Relaxed structures from a DFT study of S on C's site at the stacking fault (4,1) on (0001) in SiC (P63mc); 4H polytype

They can include metastable forms, forms that only their symmetry keeps from distorting, and reference structures, such as a clean host or a free molecule. Many lattices were held, and may come from another functional. Learned potentials proposed many of the starting structures, and made any amorphous part.

A periodic cell with the fault and a point defect at one site (107 C, 1 S and 108 Si atoms), relaxed in r2SCAN:
216
Lattice="9.2277 -5.3276 0 0 10.6552 0 0 0 22.6585" pbc="T T T"
Si 4.616 -2.665 0.003
Si 7.691 -2.665 0.002
Si 0.002 -0.001 0.002
Si 3.078 -0.001 0.002
Si 6.154 -0.001 0.002
Si 1.539 2.663 0.003
Si 4.615 2.663 0.003
Si 7.691 2.663 0.002
Si 0.001 5.327 0.003
Si 3.077 5.327 0.002
Si 6.153 5.327 0.003
Si 1.539 7.991 0.002
C 4.615 -2.664 1.894
C 7.691 -2.664 1.894
C 0.001 -0.001 1.894
C 3.078 -0.001 1.894
C 6.153 0 1.893
C 1.539 2.664 1.894
C 4.615 2.663 1.894
C 7.691 2.663 1.894
C 0.001 5.327 1.894
C 3.077 5.327 1.893
C 6.153 5.327 1.894
C 1.539 7.991 1.894
Si 6.153 -3.552 2.515
Si 1.54 -0.889 2.515
Si 4.616 -0.888 2.516
Si 7.69 -0.888 2.516
Si 0.001 1.776 2.515
Si 3.078 1.776 2.515
Si 6.153 1.775 2.516
Si 1.54 4.44 2.516
Si 4.614 4.439 2.515
Si 7.691 4.439 2.515
Si 0.001 7.103 2.515
Si 3.077 7.103 2.516
C 6.152 -3.552 4.4
C 1.54 -0.889 4.402
C 4.617 -0.888 4.401
C 7.69 -0.887 4.401
C 0.001 1.777 4.402
C 3.078 1.777 4.4
C 6.152 1.774 4.401
C 1.54 4.441 4.401
C 4.613 4.44 4.401
C 7.69 4.438 4.402
C 0.001 7.102 4.4
C 3.078 7.102 4.401
Si 7.689 -4.439 5.027
Si 3.081 -1.778 5.028
Si 6.154 -1.777 5.033
Si 1.542 0.889 5.026
Si 4.614 0.887 5.032
Si 7.691 0.888 5.033
Si 6.148 3.549 5.027
Si 0.001 3.556 5.028
Si 3.076 3.551 5.033
Si 1.539 6.216 5.033
Si 4.616 6.215 5.033
Si 0.001 8.876 5.027
C 7.687 -4.438 6.918
C 3.085 -1.782 6.918
C 6.154 -1.778 6.926
C 1.543 0.89 6.918
C 4.613 0.887 6.925
C 7.69 0.889 6.925
C 6.144 3.547 6.917
C 0.001 3.561 6.918
C 3.075 3.551 6.925
C 1.538 6.217 6.925
C 4.616 6.214 6.925
C 0.001 8.874 6.918
Si 1.549 -0.894 7.519
Si 0.001 1.787 7.519
Si 7.68 4.433 7.518
Si 6.15 -3.551 7.552
Si 4.619 -0.888 7.551
Si 7.687 -0.885 7.551
Si 3.079 1.777 7.551
Si 6.151 1.771 7.551
Si 1.542 4.443 7.551
Si 4.61 4.44 7.551
Si 0 7.1 7.551
Si 3.078 7.098 7.55
C 6.15 -3.551 9.443
C 1.558 -0.901 9.413
C 4.617 -0.888 9.437
C 7.687 -0.886 9.437
C 0.001 1.798 9.414
C 3.077 1.776 9.443
C 6.151 1.772 9.437
C 1.54 4.441 9.437
C 4.612 4.439 9.438
C 7.67 4.427 9.413
C 0 7.1 9.442
C 3.078 7.099 9.436
Si 0 10.654 9.774
Si 4.604 -2.658 10.071
Si 7.686 -2.653 10.063
Si 3.088 -0.002 10.063
Si 6.152 -0.001 10.064
Si 1.543 2.675 10.063
Si 4.624 2.668 10.071
Si 7.684 2.654 10.062
Si 0 5.315 10.071
Si 3.077 5.327 10.064
Si 6.142 5.326 10.063
Si 1.546 7.98 10.063
C 1.567 7.961 11.95
C 4.608 -2.661 11.956
C 7.68 -2.627 11.951
C 3.111 -0.007 11.953
C 6.152 -0.002 11.958
C 7.665 2.635 11.951
C 1.551 2.695 11.953
C 4.62 2.665 11.957
C 0.001 5.319 11.956
C 3.076 5.327 11.958
C 6.116 5.318 11.951
S 9.22 5.321 11.972
Si 3.083 -1.78 12.581
Si 6.131 -1.767 12.595
Si 4.637 0.9 12.594
Si 7.693 0.862 12.595
Si 6.147 3.547 12.581
Si 0.002 3.557 12.581
Si 3.1 3.564 12.594
Si 1.536 6.19 12.595
Si 4.594 6.229 12.595
Si 7.411 -4.276 12.697
Si 1.8 1.037 12.693
Si 0.004 8.551 12.698
C 7.68 -4.434 14.511
C 3.077 -1.777 14.474
C 6.149 -1.77 14.482
C 1.552 0.894 14.51
C 4.622 0.888 14.481
C 7.687 0.879 14.482
C 0.001 3.55 14.474
C 3.082 3.556 14.481
C 6.155 3.552 14.474
C 1.544 6.206 14.482
C 4.607 6.215 14.482
C 0.002 8.865 14.512
Si 6.13 -3.539 15.119
Si 1.545 -0.891 15.115
Si 4.618 -0.882 15.112
Si 7.685 -0.89 15.113
Si 0.002 1.781 15.116
Si 3.101 1.789 15.121
Si 6.158 1.77 15.112
Si 1.546 4.437 15.112
Si 4.614 4.445 15.112
Si 7.687 4.436 15.117
Si 0.002 7.074 15.119
Si 3.074 7.097 15.112
C 6.149 -3.549 17.009
C 1.542 -0.889 17.002
C 4.614 -0.887 17.004
C 7.692 -0.892 17.005
C 0.003 1.776 17.002
C 3.085 1.779 17.009
C 6.156 1.776 17.004
C 1.54 4.436 17.004
C 4.619 4.44 17.004
C 7.692 4.438 17.003
C 0.003 7.096 17.009
C 3.076 7.104 17.004
Si 7.691 -4.439 17.63
Si 3.079 -1.777 17.634
Si 6.152 -1.775 17.635
Si 1.543 0.888 17.631
Si 4.62 0.887 17.635
Si 7.692 0.884 17.634
Si 0.003 3.551 17.634
Si 3.08 3.554 17.635
Si 6.154 3.551 17.634
Si 1.541 6.212 17.634
Si 4.614 6.216 17.634
Si 0.003 8.876 17.63
C 7.692 -4.44 19.522
C 3.078 -1.777 19.525
C 6.154 -1.776 19.525
C 1.541 0.887 19.522
C 4.617 0.887 19.525
C 7.691 0.886 19.524
C 0.002 3.551 19.525
C 3.078 3.552 19.525
C 6.154 3.551 19.525
C 1.541 6.214 19.525
C 4.615 6.214 19.525
C 0.002 8.878 19.521
Si 6.154 -3.552 20.146
Si 1.54 -0.889 20.146
Si 4.616 -0.889 20.148
Si 7.692 -0.889 20.148
Si 0.002 1.775 20.146
Si 3.079 1.775 20.146
Si 6.154 1.775 20.148
Si 1.54 4.439 20.148
Si 4.616 4.439 20.148
Si 7.692 4.439 20.146
Si 0.002 7.102 20.145
Si 3.078 7.103 20.148
C 6.154 -3.553 22.031
C 1.54 -0.889 22.031
C 4.615 -0.889 22.033
C 7.692 -0.889 22.032
C 0.002 1.775 22.032
C 3.077 1.775 22.031
C 6.153 1.775 22.032
C 1.539 4.439 22.033
C 4.615 4.439 22.032
C 7.691 4.439 22.031
C 0.001 7.103 22.031
C 3.077 7.103 22.032

A periodic cell with the fault and a point defect at one site (107 C, 1 S and 108 Si atoms), relaxed in r2SCAN:
216
Lattice="9.2277 -5.3276 0 0 10.6552 0 0 0 22.6585" pbc="T T T"
Si 4.617 -2.662 0.012
Si 7.693 -2.661 0.011
Si 0.003 0.003 0.01
Si 3.079 0.003 0.01
Si 6.156 0.003 0.012
Si 1.541 2.666 0.01
Si 4.617 2.667 0.011
Si 7.693 2.666 0.012
Si 0.003 5.33 0.012
Si 3.08 5.33 0.012
Si 6.155 5.33 0.012
Si 1.541 7.994 0.011
C 4.617 -2.662 1.898
C 7.693 -2.662 1.898
C 0.003 0.002 1.897
C 3.079 0.002 1.897
C 6.155 0.002 1.898
C 1.541 2.666 1.897
C 4.617 2.666 1.898
C 7.693 2.666 1.898
C 0.003 5.33 1.898
C 3.079 5.33 1.898
C 6.155 5.33 1.898
C 1.541 7.994 1.898
Si 6.155 -3.55 2.524
Si 1.541 -0.886 2.524
Si 4.617 -0.886 2.523
Si 7.693 -0.886 2.524
Si 0.003 1.778 2.524
Si 3.079 1.778 2.524
Si 6.155 1.778 2.524
Si 1.541 4.442 2.523
Si 4.617 4.442 2.524
Si 7.693 4.442 2.523
Si 0.003 7.105 2.524
Si 3.079 7.105 2.525
C 6.154 -3.551 4.405
C 1.54 -0.887 4.405
C 4.617 -0.888 4.403
C 7.692 -0.887 4.405
C 0.002 1.777 4.405
C 3.078 1.777 4.405
C 6.155 1.776 4.405
C 1.54 4.442 4.403
C 4.616 4.441 4.405
C 7.691 4.44 4.403
C 0.002 7.104 4.405
C 3.079 7.104 4.405
Si 7.691 -4.44 5.037
Si 3.08 -1.775 5.037
Si 6.155 -1.776 5.038
Si 1.54 0.889 5.039
Si 4.617 0.888 5.037
Si 7.692 0.889 5.04
Si 0.003 3.554 5.037
Si 3.078 3.554 5.037
Si 6.153 3.552 5.037
Si 1.54 6.218 5.038
Si 4.616 6.216 5.04
Si 0.001 8.88 5.037
C 3.082 -1.776 6.923
C 6.157 -1.777 6.924
C 1.54 0.888 6.927
C 4.618 0.885 6.923
C 7.692 0.888 6.929
C 0.004 3.555 6.923
C 3.077 3.555 6.923
C 6.151 3.55 6.924
C 9.227 3.552 6.923
C 1.54 6.219 6.924
C 4.616 6.216 6.929
C 7.69 6.213 6.923
Si 9.224 -3.548 7.545
Si 4.62 -0.891 7.548
Si 3.084 1.779 7.545
Si 1.54 4.445 7.548
Si 7.688 4.437 7.547
Si 1.54 9.76 7.545
Si 6.157 -3.552 7.554
Si 7.693 -0.89 7.554
Si 6.152 1.776 7.553
Si 4.615 4.438 7.554
Si 0.004 7.106 7.554
Si 3.077 7.106 7.554
C 6.154 -3.553 9.439
C 9.218 -3.545 9.424
C 4.622 -0.892 9.429
C 7.692 -0.888 9.439
C 3.09 1.783 9.424
C 6.154 1.775 9.439
C 1.54 4.446 9.43
C 4.615 4.439 9.439
C 7.686 4.436 9.428
C 0.002 7.104 9.439
C 3.078 7.103 9.439
C 1.541 9.753 9.424
Si 0.006 0.002 10.035
Si 3.074 0.002 10.035
Si 1.541 2.659 10.035
Si 7.689 -2.662 10.057
Si 6.158 0 10.062
Si 9.227 0.003 10.062
Si 4.62 2.665 10.058
Si 7.691 2.66 10.062
Si 3.081 5.33 10.062
Si 6.151 5.328 10.062
Si 1.54 7.987 10.057
Si 4.617 7.987 10.061
C 3.118 -0.024 11.931
C 1.54 2.709 11.931
C 9.19 5.304 11.931
C 7.692 -2.663 11.958
C 6.158 -0.001 11.952
C 4.615 2.663 11.959
C 7.69 2.661 11.953
C 0 5.332 11.952
C 3.08 5.331 11.952
C 6.15 5.326 11.953
C 1.541 7.991 11.958
C 4.619 7.987 11.952
Si 1.54 0.887 12.133
Si 3.09 -1.784 12.571
Si 6.144 -1.771 12.577
Si 4.629 0.882 12.571
Si 7.692 0.888 12.562
Si 9.221 3.544 12.57
Si 0.001 3.566 12.571
Si 3.079 3.565 12.571
Si 6.163 3.556 12.577
Si 1.54 6.204 12.577
Si 4.617 6.215 12.562
Si 7.681 6.211 12.57
S 1.54 0.887 14.424
C 6.149 -1.772 14.473
C 9.215 -1.745 14.47
C 4.65 0.887 14.471
C 7.692 0.888 14.467
C 9.213 3.525 14.47
C 3.094 3.581 14.471
C 6.161 3.556 14.473
C 1.541 6.209 14.473
C 4.616 6.216 14.467
C 7.66 6.214 14.47
C 3.098 8.851 14.47
Si 6.13 -3.54 15.106
Si 4.62 -0.889 15.098
Si 7.671 -0.872 15.106
Si 6.18 1.787 15.106
Si 1.541 4.443 15.098
Si 7.69 4.439 15.098
Si 4.638 4.457 15.106
Si 0 7.077 15.106
Si 3.081 7.077 15.106
Si 8.991 -3.411 15.195
Si 3.314 1.912 15.195
Si 1.543 9.49 15.195
C 6.15 -3.55 17.004
C 9.214 -3.54 17.028
C 4.616 -0.885 17.001
C 7.69 -0.881 17.004
C 3.097 1.787 17.029
C 6.161 1.778 17.004
C 1.542 4.44 17.001
C 4.62 4.445 17.004
C 7.695 4.442 17.001
C 0.001 7.1 17.004
C 3.083 7.1 17.004
C 1.542 9.749 17.028
Si 6.155 -1.774 17.635
Si 1.541 0.889 17.63
Si 7.693 0.89 17.641
Si 6.156 3.554 17.635
Si 1.542 6.217 17.634
Si 4.618 6.217 17.641
Si 3.096 -1.787 17.651
Si 4.636 0.882 17.651
Si 9.216 3.541 17.651
Si 0.001 3.574 17.65
Si 3.082 3.574 17.651
Si 7.675 6.21 17.651
C 7.69 -4.439 19.533
C 3.083 -1.775 19.533
C 6.156 -1.774 19.526
C 1.542 0.89 19.518
C 4.621 0.889 19.533
C 7.694 0.89 19.53
C 0.004 3.558 19.533
C 3.08 3.558 19.533
C 6.155 3.554 19.526
C 1.542 6.219 19.526
C 4.618 6.218 19.53
C 0 8.88 19.533
Si 6.153 -3.548 20.157
Si 1.542 -0.887 20.153
Si 4.621 -0.887 20.159
Si 7.691 -0.884 20.157
Si 0.002 1.779 20.153
Si 3.081 1.779 20.153
Si 6.158 1.779 20.157
Si 1.542 4.446 20.159
Si 4.62 4.444 20.157
Si 7.69 4.44 20.159
Si 0.004 7.103 20.157
Si 3.08 7.103 20.157
C 6.155 -3.549 22.037
C 1.541 -0.885 22.034
C 4.618 -0.886 22.038
C 7.693 -0.885 22.037
C 0.004 1.778 22.034
C 3.079 1.778 22.034
C 6.155 1.779 22.037
C 1.542 4.443 22.038
C 4.618 4.442 22.037
C 7.693 4.442 22.038
C 0.004 7.106 22.037
C 3.079 7.106 22.037

A periodic cell with the fault and a point defect at one site (107 C, 1 S and 108 Si atoms), relaxed in r2SCAN:
216
Lattice="9.2277 -5.3276 0 0 10.6552 0 0 0 22.6585" pbc="T T T"
Si 7.69 -2.665 0.01
Si 0.001 -0.001 0.01
Si 3.077 -0.001 0.01
Si 6.153 -0.001 0.012
Si 1.539 2.663 0.01
Si 4.615 2.662 0.01
Si 7.691 2.662 0.012
Si 0.001 5.327 0.012
Si 3.077 5.326 0.012
Si 6.153 5.327 0.012
Si 1.539 7.99 0.01
Si 4.615 7.99 0.012
C 4.616 -2.664 1.899
C 7.692 -2.665 1.897
C 0.002 0 1.897
C 3.078 0 1.897
C 6.154 0 1.898
C 1.54 2.663 1.897
C 4.615 2.663 1.897
C 7.692 2.663 1.899
C 0.002 5.327 1.898
C 3.078 5.327 1.898
C 6.154 5.327 1.898
C 1.54 7.991 1.897
Si 6.154 -3.552 2.525
Si 1.54 -0.888 2.524
Si 4.616 -0.888 2.524
Si 7.692 -0.888 2.524
Si 0.002 1.775 2.523
Si 3.078 1.776 2.524
Si 6.154 1.775 2.524
Si 1.54 4.439 2.524
Si 4.616 4.439 2.524
Si 7.692 4.439 2.524
Si 0.002 7.103 2.524
Si 3.078 7.103 2.524
C 6.155 -3.552 4.406
C 1.541 -0.888 4.405
C 4.618 -0.888 4.405
C 7.693 -0.887 4.405
C 0.003 1.776 4.405
C 3.08 1.776 4.406
C 6.155 1.776 4.405
C 1.541 4.441 4.405
C 4.617 4.44 4.405
C 7.693 4.44 4.405
C 0.003 7.104 4.405
C 3.08 7.104 4.405
Si 7.693 -4.44 5.038
Si 3.08 -1.776 5.037
Si 6.157 -1.776 5.039
Si 1.542 0.888 5.038
Si 4.619 0.888 5.038
Si 7.693 0.888 5.04
Si 0.004 3.553 5.037
Si 3.08 3.553 5.038
Si 6.154 3.552 5.038
Si 1.542 6.217 5.038
Si 4.617 6.216 5.04
Si 0.003 8.88 5.038
C 7.694 -4.44 6.926
C 3.083 -1.775 6.924
C 6.16 -1.776 6.925
C 1.543 0.889 6.926
C 4.621 0.888 6.925
C 7.695 0.889 6.928
C 0.006 3.554 6.924
C 3.081 3.555 6.925
C 6.154 3.551 6.924
C 1.544 6.22 6.925
C 4.619 6.216 6.928
C 0.004 8.88 6.926
Si 1.545 -0.89 7.547
Si 4.623 -0.89 7.547
Si 0.004 1.779 7.547
Si 3.083 1.778 7.546
Si 1.542 4.445 7.547
Si 7.689 4.437 7.547
Si 6.157 -3.552 7.555
Si 7.697 -0.887 7.555
Si 6.157 1.777 7.555
Si 4.62 4.441 7.555
Si 0.004 7.105 7.555
Si 3.082 7.106 7.555
C 6.158 -3.552 9.438
C 1.544 -0.891 9.432
C 4.63 -0.893 9.428
C 7.698 -0.887 9.44
C 0.002 1.779 9.432
C 3.085 1.778 9.43
C 6.157 1.776 9.44
C 4.619 4.44 9.44
C 7.685 4.434 9.429
C 1.544 4.452 9.428
C 0.005 7.105 9.438
C 3.083 7.106 9.44
Si 3.097 -0.005 10.025
Si 1.547 2.68 10.025
Si 9.217 5.319 10.03
Si 4.624 -2.666 10.062
Si 7.689 -2.663 10.061
Si 6.16 0 10.065
Si 4.619 2.664 10.061
Si 7.696 2.661 10.061
Si 0.005 5.333 10.061
Si 3.082 5.331 10.065
Si 6.155 5.331 10.061
Si 1.54 7.987 10.062
C 3.104 -0.013 11.927
C 1.543 2.69 11.927
C 9.208 5.314 11.927
C 4.618 -2.665 11.954
C 7.69 -2.663 11.955
C 6.157 -0.001 11.953
C 4.621 2.665 11.955
C 7.693 2.661 11.954
C 0.004 5.327 11.954
C 3.08 5.328 11.953
C 6.154 5.327 11.954
C 1.541 7.987 11.955
Si 1.54 0.886 12.255
Si 7.683 -4.436 12.562
Si 6.15 -1.771 12.573
Si 9.218 -1.77 12.569
Si 4.634 0.892 12.561
Si 7.69 0.884 12.568
Si 3.092 3.562 12.561
Si 6.16 3.554 12.58
Si 1.544 6.207 12.573
Si 4.613 6.213 12.568
Si 0.002 8.868 12.562
Si 3.079 8.864 12.569
C 6.146 -1.776 14.473
C 9.215 -1.749 14.469
S 1.54 0.886 14.453
C 4.648 0.881 14.466
C 7.691 0.885 14.465
C 9.207 3.521 14.468
C 3.09 3.579 14.466
C 6.158 3.552 14.474
C 1.538 6.206 14.473
C 4.615 6.213 14.465
C 7.655 6.209 14.468
C 3.095 8.85 14.469
Si 4.617 -0.895 15.105
Si 7.668 -0.87 15.099
Si 9.22 1.741 15.105
Si 6.182 1.783 15.098
Si 1.536 4.441 15.105
Si 7.681 4.432 15.106
Si 4.638 4.458 15.098
Si 3.083 7.072 15.098
Si 6.12 7.109 15.105
Si 8.987 -3.417 15.189
Si 3.319 1.913 15.194
Si 1.537 9.486 15.189
C 9.206 -3.546 17.023
C 4.61 -0.891 17.003
C 7.685 -0.889 17
C 3.092 1.782 17.025
C 6.154 1.771 17
C 9.223 1.767 17.003
C 1.536 4.434 17.003
C 4.613 4.439 17
C 7.689 4.436 17.004
C 3.075 7.095 17
C 6.145 7.1 17.003
C 1.535 9.742 17.023
Si 6.15 -1.78 17.635
Si 9.222 -1.759 17.65
Si 1.535 0.883 17.626
Si 7.687 0.883 17.638
Si 6.148 3.547 17.633
Si 1.536 6.212 17.635
Si 4.611 6.211 17.637
Si 3.09 8.862 17.65
Si 4.632 0.876 17.651
Si 9.209 3.535 17.652
Si 3.077 3.569 17.651
Si 7.668 6.203 17.652
C 6.152 -1.779 19.526
C 9.226 -1.775 19.531
C 1.537 0.885 19.513
C 4.616 0.883 19.533
C 7.689 0.885 19.528
C 6.15 3.548 19.525
C 9.223 3.547 19.533
C 3.075 3.552 19.533
C 1.537 6.214 19.526
C 4.613 6.213 19.528
C 7.685 6.211 19.533
C 3.078 8.874 19.532
Si 9.225 -3.554 20.152
Si 4.616 -0.893 20.159
Si 7.687 -0.889 20.157
Si 3.077 1.774 20.152
Si 6.154 1.774 20.157
Si 9.226 1.77 20.157
Si 1.537 4.441 20.159
Si 4.616 4.439 20.157
Si 7.685 4.435 20.159
Si 3.076 7.098 20.157
Si 6.148 7.102 20.157
Si 1.537 9.763 20.152
C 6.152 -3.553 22.037
C 1.539 -0.888 22.033
C 4.615 -0.89 22.038
C 7.69 -0.889 22.037
C 0.002 1.774 22.033
C 3.076 1.774 22.033
C 6.153 1.775 22.037
C 1.538 4.439 22.037
C 4.615 4.439 22.037
C 7.69 4.438 22.038
C 0.001 7.102 22.037
C 3.077 7.102 22.037

A periodic cell with the fault and a point defect at one site (107 C, 1 S and 108 Si atoms), relaxed in r2SCAN:
216
Lattice="9.2277 -5.3276 0 0 10.6552 0 0 0 22.6585" pbc="T T T"
C 9.225 -5.326 1.89
C 7.686 -2.661 1.888
C 3.074 0 1.89
C 6.15 0.002 1.89
C 9.224 0.002 1.888
C 1.535 2.666 1.89
C 4.613 2.666 1.89
C 7.689 2.667 1.888
C 3.074 5.329 1.89
C 6.151 5.33 1.888
C 1.536 7.991 1.888
C 4.611 7.991 1.888
Si 6.15 -3.55 2.51
Si 9.222 -3.549 2.506
Si 4.612 -0.89 2.507
Si 7.687 -0.886 2.512
Si 3.074 1.777 2.503
Si 6.153 1.779 2.506
Si 9.225 1.777 2.51
Si 1.533 4.443 2.506
Si 4.614 4.443 2.506
Si 7.688 4.441 2.512
Si 3.074 7.105 2.512
Si 1.535 9.765 2.506
C 6.149 -3.551 4.397
C 9.218 -3.548 4.394
C 4.612 -0.894 4.394
C 7.687 -0.887 4.401
C 3.073 1.777 4.399
C 6.155 1.779 4.394
C 9.224 1.777 4.397
C 1.529 4.446 4.394
C 4.616 4.445 4.394
C 7.687 4.441 4.401
C 3.073 7.105 4.401
C 1.534 9.762 4.394
Si 6.152 -1.779 5.032
Si 9.222 -1.773 5.032
Si 1.517 0.879 4.998
Si 4.628 0.879 5
Si 7.691 0.889 5.032
Si 9.222 3.549 5.032
Si 3.073 3.573 4.999
Si 6.151 3.554 5.032
Si 1.533 6.221 5.031
Si 4.613 6.221 5.032
Si 7.682 6.216 5.032
Si 3.073 8.878 5.032
C 6.149 -1.779 6.923
C 9.222 -1.774 6.928
C 1.516 0.878 6.898
C 4.629 0.878 6.9
C 7.689 0.89 6.924
C 3.072 3.574 6.899
C 6.15 3.553 6.928
C 9.224 3.55 6.924
C 1.532 6.219 6.923
C 4.613 6.218 6.924
C 7.684 6.218 6.924
C 3.073 8.878 6.928
Si 3.072 1.777 7.275
Si 9.212 -3.549 7.551
Si 4.616 -0.899 7.551
Si 7.678 -0.882 7.559
Si 6.161 1.779 7.552
Si 9.224 1.777 7.559
Si 7.694 4.445 7.559
Si 1.527 4.452 7.551
Si 4.618 4.451 7.551
Si 3.072 7.094 7.559
Si 6.148 7.104 7.559
Si 1.53 9.757 7.551
C 9.187 -3.561 9.435
C 4.639 -0.915 9.434
C 7.678 -0.883 9.44
C 6.182 1.769 9.438
C 9.223 1.776 9.445
C 7.691 4.444 9.442
C 1.524 4.48 9.434
C 4.62 4.474 9.437
C 3.072 7.096 9.44
C 6.147 7.104 9.445
C 1.508 9.741 9.435
S 3.062 1.772 9.459
Si 7.666 -2.648 10.086
Si 6.154 -0.003 10.075
Si 9.201 0.011 10.086
Si 7.708 2.678 10.084
Si 3.072 5.336 10.075
Si 6.171 5.341 10.084
Si 9.218 5.325 10.075
Si 1.537 7.968 10.086
Si 4.607 7.968 10.086
Si 3.075 -0.329 10.19
Si 1.248 2.834 10.191
Si 4.873 2.817 10.184
C 9.226 -5.325 11.961
C 7.678 -2.662 11.968
C 3.073 -0.012 11.999
C 6.147 0.001 11.962
C 9.219 0.009 11.968
C 1.523 2.672 11.999
C 4.622 2.672 11.997
C 7.693 2.666 11.966
C 3.072 5.327 11.961
C 6.153 5.333 11.966
C 1.53 7.985 11.968
C 4.614 7.985 11.967
Si 7.682 -4.431 12.595
Si 6.145 -1.783 12.596
Si 9.2 -1.76 12.598
Si 1.533 0.888 12.602
Si 4.613 0.889 12.601
Si 7.691 0.896 12.596
Si 3.073 3.555 12.601
Si 6.172 3.567 12.601
Si 1.526 6.218 12.596
Si 4.619 6.217 12.596
Si 0.001 8.874 12.595
Si 3.073 8.853 12.598
C 7.69 -4.438 14.479
C 6.148 -1.772 14.48
C 9.22 -1.77 14.485
C 1.533 0.888 14.481
C 4.614 0.888 14.48
C 7.685 0.89 14.48
C 3.074 3.556 14.48
C 6.156 3.557 14.485
C 1.537 6.215 14.48
C 4.611 6.214 14.479
C 0 8.883 14.479
C 3.074 8.874 14.484
Si 9.224 -3.55 15.108
Si 6.15 -3.55 15.1
Si 4.613 -0.887 15.109
Si 7.681 -0.882 15.111
Si 3.074 1.778 15.098
Si 6.152 1.776 15.109
Si 9.226 1.777 15.1
Si 1.536 4.443 15.109
Si 4.612 4.443 15.109
Si 7.694 4.445 15.111
Si 3.074 7.098 15.111
Si 1.535 9.768 15.108
C 6.151 -3.55 16.997
C 9.226 -3.549 17.001
C 1.538 -0.887 17.001
C 4.612 -0.886 17.001
C 7.687 -0.885 17.002
C 3.075 1.778 16.996
C 6.15 1.779 17.001
C 1.536 4.441 17.001
C 4.614 4.441 17.001
C 7.69 4.442 17.002
C -0.001 7.105 16.997
C 3.075 7.103 17.002
Si 7.688 -4.437 17.625
Si 3.075 -1.775 17.626
Si 6.15 -1.774 17.625
Si 9.226 -1.774 17.626
Si 1.537 0.89 17.624
Si 4.612 0.89 17.625
Si 7.689 0.891 17.625
Si 3.075 3.553 17.624
Si 6.152 3.554 17.626
Si 1.536 6.217 17.625
Si 4.614 6.217 17.625
Si 0 8.88 17.625
C 7.689 -4.438 19.519
C 3.075 -1.774 19.52
C 6.15 -1.774 19.519
C 9.226 -1.774 19.52
C 1.537 0.89 19.518
C 4.612 0.89 19.519
C 7.689 0.89 19.519
C 3.075 3.553 19.518
C 6.151 3.554 19.52
C 1.537 6.217 19.519
C 4.613 6.217 19.519
C -0.001 8.881 19.519
Si 9.226 -3.55 20.139
Si 6.15 -3.55 20.139
Si 1.537 -0.886 20.139
Si 4.612 -0.886 20.139
Si 7.688 -0.886 20.139
Si 3.074 1.777 20.139
Si 6.15 1.778 20.139
Si 9.227 1.777 20.139
Si 1.537 4.441 20.139
Si 4.612 4.441 20.139
Si 7.689 4.442 20.139
Si 3.075 7.105 20.139
C 6.15 -3.55 22.026
C 9.226 -3.55 22.027
C 1.536 -0.886 22.027
C 4.612 -0.886 22.027
C 7.688 -0.886 22.026
C 3.074 1.777 22.028
C 6.151 1.777 22.027
C 9.226 1.778 22.027
C 1.536 4.442 22.027
C 4.612 4.442 22.027
C 7.688 4.442 22.026
C 3.074 7.105 22.026
Si 9.226 -5.326 22.654
Si 4.612 -2.663 22.653
Si 7.687 -2.661 22.653
Si 3.074 0.001 22.653
Si 6.15 0.002 22.654
Si 9.225 0.002 22.653
Si 1.536 2.666 22.653
Si 4.613 2.666 22.653
Si 7.689 2.666 22.653
Si 3.074 5.33 22.654
Si 6.151 5.329 22.653
Si 1.537 7.992 22.653
